Relaxed surfaces of WB3 (R-3m)

Miller indices refer to the conventional cell with roughly a = 5.2 Å, c = 9.4 Å. A slab's termination, or an adsorbate's site, needn't be the most stable one. Unless it was free, the lattice is the bulk crystal's, which may come from another functional.

A (10-11) slab (18 B and 6 W atoms), relaxed in r2SCAN:
24
Lattice="4.3329 0 0 -1.2166 4.1586 0 0 0 25.5738" pbc="T T F"
B 2.101 0.653 7.388
B 3.079 1.959 7.388
W 4.232 0.076 8.13
B -0.155 2.299 8.63
B 0.866 3.662 8.63
W 2.002 1.747 9.448
B -0.153 1.196 10.07
B 1.926 3.97 10.07
B 0.853 1.517 11.42
B 1.9 2.914 11.42
W 3.022 0.982 12.12
B 0.855 0.43 12.787
B 2.944 3.217 12.787
W 0.777 2.665 13.453
B 1.899 0.732 14.154
B 2.947 2.13 14.154
B -0.38 2.451 15.504
B 0.657 3.835 15.504
W 1.797 1.9 16.125
B -0.378 1.348 16.944
B 1.717 4.143 16.944
W -0.432 3.571 17.443
B 0.72 1.688 18.186
B 1.698 2.994 18.186

A (10-11) slab with B4 beyond the crystal's formula (40 B and 12 W atoms), relaxed in r2SCAN:
52
Lattice="4.3329 0 0 -1.8997 8.3172 0 0 0 30.9697" pbc="T T F"
B -0.15 3.236 9.511
B 3.6 1.695 9.579
B 1.047 2.008 9.941
B 2.288 0.717 9.98
B -0.895 4.732 9.977
B 2.502 6.123 10.058
W 0.11 0.023 10.782
W 1.305 4.263 10.876
B 0.38 7.837 11.321
B 3.447 3.701 11.445
B 1.418 6.463 11.361
B 0.132 2.341 11.461
W 2.3 1.754 12.114
W -0.726 5.9 12.109
B 0.121 1.156 12.757
B 2.399 3.991 12.817
B 1.42 5.416 12.813
B -0.667 8.13 12.761
B 3.462 1.502 14.118
B 2.423 2.907 14.125
B 0.376 5.692 14.138
B -0.664 7.078 14.128
W 1.296 0.978 14.804
W 2.537 5.145 14.822
B 3.472 0.427 15.484
B 1.386 3.216 15.493
B 0.364 4.59 15.477
B 2.611 7.378 15.485
W 3.546 2.66 16.148
W 0.454 6.827 16.165
B 2.414 0.727 16.842
B 1.374 2.113 16.831
B -0.673 4.898 16.845
B 2.621 6.303 16.852
B 0.33 2.389 18.157
B -0.649 3.815 18.153
B 1.629 6.65 18.213
B 0.517 7.993 18.209
W 2.476 1.905 18.861
W -0.55 6.052 18.855
B 2.636 4.104 19.524
B 1.618 5.464 19.509
B 0.332 1.342 19.608
B -0.53 8.286 19.648
W 0.445 3.542 20.094
W 1.64 7.782 20.188
B 3.581 1.682 20.912
B 2.645 3.073 20.993
B 0.703 5.797 21.029
B -0.538 7.088 20.99
B 2.483 6.11 21.39
B 1.9 4.569 21.458

A (10-11) slab with B2W2 beyond the crystal's formula (32 B and 12 W atoms), relaxed in r2SCAN:
44
Lattice="4.3329 0 0 -1.8997 8.3172 0 0 0 25.5738" pbc="T T F"
B 2.249 0.723 7.414
B 1.285 2.035 7.397
W 0.093 0.106 8.195
W 1.276 4.167 8.207
B 0.348 7.769 8.548
B 0.127 2.316 8.632
B 1.425 6.441 8.677
B -0.83 3.72 8.756
W -0.764 5.898 9.381
W 2.331 1.765 9.474
B 0.151 1.196 10.092
B 2.39 3.968 10.093
B 1.398 5.391 10.086
B -0.658 8.134 10.079
B 3.484 1.515 11.436
B 2.437 2.916 11.446
B 0.357 5.681 11.417
B -0.684 7.069 11.41
W 1.321 0.975 12.117
W 2.518 5.151 12.113
B 3.48 0.433 12.804
B 1.395 3.217 12.806
B 0.355 4.588 12.767
B 2.603 7.372 12.77
W 3.565 2.654 13.461
W 0.429 6.831 13.457
B -0.687 4.89 14.128
B 2.599 6.29 14.138
B 2.434 0.736 14.164
B 1.393 2.124 14.156
B 0.352 2.414 15.488
B -0.64 3.838 15.48
B 1.599 6.609 15.482
B 0.509 7.988 15.494
W -0.581 6.04 16.1
W 2.514 1.907 16.192
B 2.58 4.085 16.818
B 0.325 1.364 16.897
B 1.624 5.489 16.941
B 1.402 0.037 17.026
W 0.474 3.638 17.367
W 1.657 7.699 17.378
B 0.465 5.77 18.177
B -0.499 7.082 18.16
